Relaxed structures: GeI2

Superlattices of GeI2 and GeBr2 were built with (0001) interfaces. Each has n planes of I and then n of Br, and n was varied. Each stands free: its atoms and lattice relaxed, so the two kinds of layer share one in-plane lattice. The two pure crystals are given unstrained, in the same structure.

GeI2 (P-3m1), relaxed in r2SCAN+rVV10 (VASP):
{"group": "P-3m1", "cell": {"a": 4.226, "c": 6.905}, "sites": [["Ge", "1a", 0, 0, 0], ["I", "2d", "1/3", "2/3", 0.2532]]}

GeIBr (P3m1), 1 + 1 superlattice, relaxed in r2SCAN+rVV10 (VASP):
{"group": "P3m1", "cell": {"a": 4.119, "c": 6.581}, "sites": [["Br", "1b", "1/3", "2/3", 0.248], ["Ge", "1a", 0, 0, 0.0121], ["I", "1c", "2/3", "1/3", 0.7399]]}

GeIBr (P3m1), 1 + 1 superlattice, relaxed in rev-vdW-DF2 (Quantum ESPRESSO):
{"group": "P3m1", "cell": {"a": 4.137, "c": 6.584}, "sites": [["Br", "1b", "1/3", "2/3", 0.25], ["Ge", "1a", 0, 0, 0.012], ["I", "1c", "2/3", "1/3", 0.738]]}

GeIBr (P-3m1), 2 + 2 superlattice, relaxed in r2SCAN+rVV10 (VASP):
{"group": "P-3m1", "cell": {"a": 4.119, "c": 13.168}, "sites": [["Br", "2d", "1/3", "2/3", 0.8842], ["Ge", "2c", 0, 0, 0.2322], ["I", "2d", "1/3", "2/3", 0.3694]]}

GeIBr (P-3m1), 2 + 2 superlattice, relaxed in rev-vdW-DF2 (Quantum ESPRESSO):
{"group": "P-3m1", "cell": {"a": 4.136, "c": 13.194}, "sites": [["Br", "2d", "1/3", "2/3", 0.8849], ["Ge", "2c", 0, 0, 0.2323], ["I", "2d", "1/3", "2/3", 0.3704]]}

GeIBr (P3m1), 3 + 3 superlattice, relaxed in r2SCAN+rVV10 (VASP):
{"group": "P3m1", "cell": {"a": 4.121, "c": 19.758}, "sites": [["Br", "1b", "1/3", "2/3", 0.0947], ["Br", "1b", "1/3", "2/3", 0.4053], ["Br", "1c", "2/3", "1/3", 0.2487], ["Ge", "1a", 0, 0, 0.017], ["Ge", "1a", 0, 0, 0.3266], ["Ge", "1a", 0, 0, 0.6604], ["I", "1b", "1/3", "2/3", 0.7515], ["I", "1c", "2/3", "1/3", 0.5699], ["I", "1c", "2/3", "1/3", 0.9258]]}

GeIBr (P3m1), 3 + 3 superlattice, relaxed in rev-vdW-DF2 (Quantum ESPRESSO):
{"group": "P3m1", "cell": {"a": 4.138, "c": 19.779}, "sites": [["Br", "1b", "1/3", "2/3", 0.0954], ["Br", "1b", "1/3", "2/3", 0.4062], ["Br", "1c", "2/3", "1/3", 0.2481], ["Ge", "1a", 0, 0, 0.0169], ["Ge", "1a", 0, 0, 0.3267], ["Ge", "1a", 0, 0, 0.6603], ["I", "1b", "1/3", "2/3", 0.7521], ["I", "1c", "2/3", "1/3", 0.5693], ["I", "1c", "2/3", "1/3", 0.9251]]}

GeIBr (P-3m1), 4 + 4 superlattice, relaxed in r2SCAN+rVV10 (VASP):
{"group": "P-3m1", "cell": {"a": 4.121, "c": 26.332}, "sites": [["Br", "2d", "1/3", "2/3", 0.0588], ["Br", "2d", "1/3", "2/3", 0.8258], ["Ge", "1a", 0, 0, 0], ["Ge", "1b", 0, 0, 0.5], ["Ge", "2c", 0, 0, 0.2323], ["I", "2d", "1/3", "2/3", 0.3009], ["I", "2d", "1/3", "2/3", 0.5682]]}

GeIBr (P-3m1), 4 + 4 superlattice, relaxed in rev-vdW-DF2 (Quantum ESPRESSO):
{"group": "P-3m1", "cell": {"a": 4.138, "c": 26.375}, "sites": [["Br", "2d", "1/3", "2/3", 0.0593], ["Br", "2d", "1/3", "2/3", 0.8248], ["Ge", "1a", 0, 0, 0], ["Ge", "1b", 0, 0, 0.5], ["Ge", "2c", 0, 0, 0.2339], ["I", "2d", "1/3", "2/3", 0.3029], ["I", "2d", "1/3", "2/3", 0.5685]]}

GeBr2 (P-3m1), relaxed in r2SCAN+rVV10 (VASP):
{"group": "P-3m1", "cell": {"a": 3.988, "c": 6.322}, "sites": [["Br", "2d", "1/3", "2/3", 0.2554], ["Ge", "1a", 0, 0, 0]]}

GeBr2 (P-3m1), relaxed in rev-vdW-DF2 (Quantum ESPRESSO):
{"group": "P-3m1", "cell": {"a": 4.012, "c": 6.33}, "sites": [["Br", "2d", "1/3", "2/3", 0.2567], ["Ge", "1a", 0, 0, 0]]}
